Relaxed surfaces of LaSb3O9 (P21/m)

Miller indices refer to the conventional cell with roughly a = 5.4 Å, b = 7.6 Å, c = 8.2 Å, beta = 92.5°. A slab's termination, or an adsorbate's site, needn't be the most stable one. Unless it was free, the lattice is the bulk crystal's, which may come from another functional.

A (021) slab (6 La, 54 O and 18 Sb atoms), relaxed in r2SCAN:
78
Lattice="5.5539 0 0 0.9536 17.7229 0 0 0 25.8839" pbc="T T F"
O 2.562 15.473 7.871
O 4.203 6.576 8.078
O 0.579 10.719 8.187
O 1.451 4.504 8.476
O 4.285 12.587 8.558
O 3.763 0.059 8.848
Sb 3.069 13.971 8.838
La 5.96 8.592 8.882
O 4.228 3.827 9.019
Sb 3.102 5.397 8.957
O 2.691 9.018 9.021
O 1.202 13.602 9.075
O 1.761 1.994 9.287
La 6.206 16.217 9.386
Sb 0.392 3.265 9.714
Sb 5.917 11.896 9.683
O 2.115 6.43 10.221
O 4.019 14.97 10.198
Sb 3.021 0.936 10.364
O 4.998 10.262 10.377
O 2.163 11.496 10.408
O 4.859 1.841 10.594
Sb 3.101 9.841 10.683
O 2.436 17.319 10.719
O 0.805 4.234 11.26
O 4.144 8.099 11.258
O 5.356 12.754 11.343
O 1.649 8.717 11.529
O 4.888 17.172 11.467
O 1.531 15.052 11.725
Sb 3.345 15.848 11.866
O 2.348 1.867 12.039
O 3.89 5.458 12.027
Sb 2.697 7.006 12.035
O 3.643 10.392 12.534
La 0.099 0.705 12.734
O 0.911 6.555 12.721
Sb 5.554 4.828 12.942
O 2.103 12.639 12.917
Sb 6.031 13.689 12.942
O 4.405 14.74 12.967
La 5.455 8.951 13.15
O 4.643 3.101 13.163
O 2.865 16.987 13.349
Sb 2.857 2.65 13.849
O 3.206 7.789 13.845
O 1.664 4.197 13.857
Sb 3.163 11.531 14.018
O 4.977 12.326 14.159
O 3.905 0.938 14.355
O 1.619 10.206 14.417
O 1.151 14.625 14.541
O 1.41 1.556 14.626
O 4.749 5.421 14.624
O 4.071 10.06 15.165
Sb 3.407 17.537 15.2
O 0.695 7.814 15.29
Sb 2.533 8.719 15.52
O 4.344 15.882 15.476
O 1.51 17.116 15.507
O 3.439 3.225 15.663
O 2.488 12.408 15.686
Sb 5.162 6.39 16.17
Sb 6.145 15.483 16.201
La 5.856 11.162 16.498
O 3.793 7.662 16.597
O 5.306 13.776 16.809
O 2.863 0.637 16.863
Sb 2.452 4.258 16.927
O 1.326 5.828 16.865
La 5.148 1.063 17.002
O 1.79 9.597 17.036
Sb 3.438 13.407 17.046
O 2.222 14.791 17.326
O 4.103 5.151 17.408
O 5.928 16.66 17.697
O 1.351 3.079 17.806
O 3.946 11.906 18.013

A (010) slab (4 La, 36 O and 12 Sb atoms), relaxed in r2SCAN with the first 22 atoms held:
52
Lattice="5.5539 0 0 0.4768 8.0165 0 0 0 30.7451" pbc="T T F"
O 2.143 7.085 13.026
O 0.96 1.745 13.134
O 1.781 4.229 13.222
Sb 3.258 5.621 13.445
Sb 0 0 13.484
Sb 2.773 2.395 13.524
O 4.249 3.787 13.747
O 5.07 6.271 13.835
O 3.888 0.932 13.942
O 2.17 2.689 15.373
La 0.449 4.514 15.373
O 2.748 5.554 15.373
O 1.028 8.011 15.373
O 3.888 0.932 16.803
O 5.07 6.271 16.91
O 4.249 3.787 16.998
Sb 2.773 2.395 17.221
Sb 0 0 17.261
Sb 3.258 5.621 17.3
O 1.781 4.229 17.523
O 0.96 1.745 17.611
O 2.143 7.085 17.719
O 2.063 2.637 7.838
La 0.712 4.392 7.797
O 2.603 5.583 7.827
O 4.055 0.992 9.091
O 5.151 6.339 9.195
O 4.289 3.827 9.361
Sb 2.795 2.397 9.602
Sb 3.276 5.63 9.639
Sb 5.538 0 9.914
O 1.785 4.247 10.008
O 2.236 7.228 10.017
O 0.966 1.721 10.135
O 3.334 2.43 11.546
O 3.854 5.377 11.535
La 5.58 3.57 11.594
O 5.36 7.906 11.665
O 3.329 2.455 19.11
O 3.868 5.278 19.126
O 5.423 7.992 19.155
La 5.615 3.545 19.28
O 1.89 6.708 20.425
O 0.992 1.664 20.555
Sb 3.22 5.484 20.947
Sb 2.757 2.331 20.975
O 1.756 4.084 21.01
Sb 5.961 7.908 21.068
O 4.173 3.714 21.338
O 4.82 6.3 21.535
O 3.772 0.898 21.593
O 0.695 0.029 22.753

A (031) slab (10 La, 90 O and 30 Sb atoms), relaxed in r2SCAN with the first 48 atoms held:
130
Lattice="5.5539 0 0 1.4303 25.2076 0 0 0 27.6328" pbc="T T F"
O 2.271 0.479 11.749
O 1.781 7.508 11.795
O 4.841 20.849 11.769
O 3.888 4.146 12.096
Sb 2.773 5.668 12.057
La 1.402 24.694 12.06
O 5.48 11.614 12.21
Sb 3.735 17.525 12.291
O 2.258 16.131 12.496
O 5.547 18.262 12.469
O 0.96 5.165 12.624
O 3.123 22.953 12.607
Sb 5.554 3.394 12.812
O 4.593 1.624 13.001
O 3.861 9.043 13.018
O 4.726 15.866 13.129
O 1.437 13.734 13.156
Sb 3.25 14.471 13.334
O 1.505 20.383 13.415
O 1.666 2.642 13.529
Sb 2.781 1.121 13.568
La 5.582 7.302 13.564
O 5.203 24.488 13.829
O 3.283 6.309 13.876
O 2.143 11.148 13.856
Sb 6.031 12.174 14.013
O 4.364 13.2 14.171
O 3.224 18.039 14.151
O 2.735 25.067 14.197
La 6.479 17.046 14.462
O 4.841 21.706 14.498
Sb 3.726 23.227 14.459
O 5.003 3.965 14.612
Sb 3.258 9.877 14.693
O 1.781 8.482 14.898
O 5.07 10.614 14.871
O 2.646 15.305 15.009
O 1.914 22.724 15.026
Sb 6.507 20.954 15.214
O 3.384 1.395 15.419
O 5.547 19.183 15.403
O 4.249 8.217 15.531
O 0.96 6.086 15.558
Sb 2.773 6.823 15.735
O 1.028 12.734 15.816
O 2.62 20.202 15.93
Sb 3.735 18.68 15.97
La 6.536 24.861 15.966
O 6.502 20.258 7.336
O 2.428 5.904 7.408
O 5.195 17.188 7.811
O 2.51 17.691 8.115
O 0.862 3.581 8.198
Sb 6.392 18.659 8.241
O 4.948 24.375 8.233
Sb 2.526 4.479 8.553
La 6.228 22.493 8.605
O 3.859 3.119 8.689
O 0.904 10.109 8.758
Sb 3.716 16.342 8.812
O 4.654 14.566 8.854
O 1.459 1.095 8.985
La 0.902 7.874 9.027
O 4.279 21.587 9.135
O 3.029 8.174 9.342
O 2.252 15.088 9.323
Sb 5.542 2.299 9.379
O 4.451 11.825 9.554
Sb 3.316 13.304 9.735
Sb 4.173 25.075 9.823
O 5.843 19.012 9.982
O 4.457 0.902 10.144
O 1.498 12.756 10.094
O 2.668 23.732 10.071
O 2.161 5.351 10.183
Sb 6.121 10.92 10.461
O 4.372 16.683 10.58
O 1.88 21.283 10.664
O 5.177 9.216 10.785
O 5.2 23.543 10.776
Sb 3.703 22.107 10.885
O 0.617 2.983 11.003
La 6.106 14.899 11.133
Sb 3.323 8.678 11.168
O 2.281 10.316 11.181
O 2.567 18.698 11.356
O 4.261 6.862 11.469
O 3.809 13.97 11.48
Sb 6.493 19.855 11.67
O 1.811 3.568 16.127
O 4.706 16.879 16.287
O 4.25 23.832 16.325
Sb 5.625 4.465 16.412
O 2.707 10.411 16.53
O 2.227 17.504 16.531
O 3.981 5.706 16.683
O 4.193 14.051 16.831
La 5.961 9.452 16.867
Sb 3.149 15.69 16.865
O 5.906 21.359 17.026
Sb 2.83 2.261 17.075
O 4.685 2.851 17.104
O 1.303 0.871 17.194
O 1.274 15.194 17.183
O 2.079 7.672 17.498
Sb 5.923 13.492 17.545
O 4.318 19.019 17.84
O 3.835 0.591 17.926
O 5.02 11.654 17.919
O 2.023 23.481 17.899
Sb 3.191 11.172 18.227
Sb 3.734 24.562 18.241
O 0.452 4.659 18.279
O 2.068 12.645 18.449
O 4.308 9.344 18.651
O 3.407 16.182 18.693
Sb 6.473 22.103 18.656
O 2.445 2.769 18.88
La 5.53 16.552 19.016
O 1.866 9.914 19.097
O 4.961 23.244 19.066
La 0.299 2.21 19.173
Sb 2.847 8.189 19.188
O 5.58 14.303 19.244
O 2.598 21.231 19.345
Sb 3.957 19.908 19.467
O 1.465 0.149 19.741
O 5.622 20.789 19.825
O 4.108 18.442 20.566
O 2.895 7.213 20.691
